Relaxed crystal structures

Gd3ZnO (Pm-3m), relaxed in r2SCAN+rVV10:
{"group": "Pm-3m", "cell": {"a": 4.754}, "sites": [["Gd", "3c", 0, 0.5, 0.5], ["Zn", "1a", 0, 0, 0], ["O", "1b", 0.5, 0.5, 0.5]]}

Ca3SbO (Pm-3m), relaxed in r2SCAN+rVV10:
{"group": "Pm-3m", "cell": {"a": 4.763}, "sites": [["Ca", "3c", 0, 0.5, 0.5], ["Sb", "1a", 0, 0, 0], ["O", "1b", 0.5, 0.5, 0.5]]}

TlPaO3 (Pm-3m), relaxed in r2SCAN+rVV10:
{"group": "Pm-3m", "cell": {"a": 4.364}, "sites": [["O", "3c", 0, 0.5, 0.5], ["Tl", "1a", 0, 0, 0], ["Pa", "1b", 0.5, 0.5, 0.5]]}

RaBiO3 (Pm-3m), relaxed in r2SCAN+rVV10:
{"group": "Pm-3m", "cell": {"a": 4.389}, "sites": [["O", "3c", 0, 0.5, 0.5], ["Ra", "1a", 0, 0, 0], ["Bi", "1b", 0.5, 0.5, 0.5]]}

Ac3BiO (Pm-3m), relaxed in r2SCAN+rVV10:
{"group": "Pm-3m", "cell": {"a": 5.275}, "sites": [["Ac", "3c", 0, 0.5, 0.5], ["Bi", "1a", 0, 0, 0], ["O", "1b", 0.5, 0.5, 0.5]]}

Ac3TlO (Pm-3m), relaxed in r2SCAN+rVV10:
{"group": "Pm-3m", "cell": {"a": 5.28}, "sites": [["Ac", "3c", 0, 0.5, 0.5], ["Tl", "1a", 0, 0, 0], ["O", "1b", 0.5, 0.5, 0.5]]}

RbNbO3 (Pm-3m), relaxed in r2SCAN+rVV10:
{"group": "Pm-3m", "cell": {"a": 4.03}, "sites": [["O", "3c", 0, 0.5, 0.5], ["Rb", "1a", 0, 0, 0], ["Nb", "1b", 0.5, 0.5, 0.5]]}
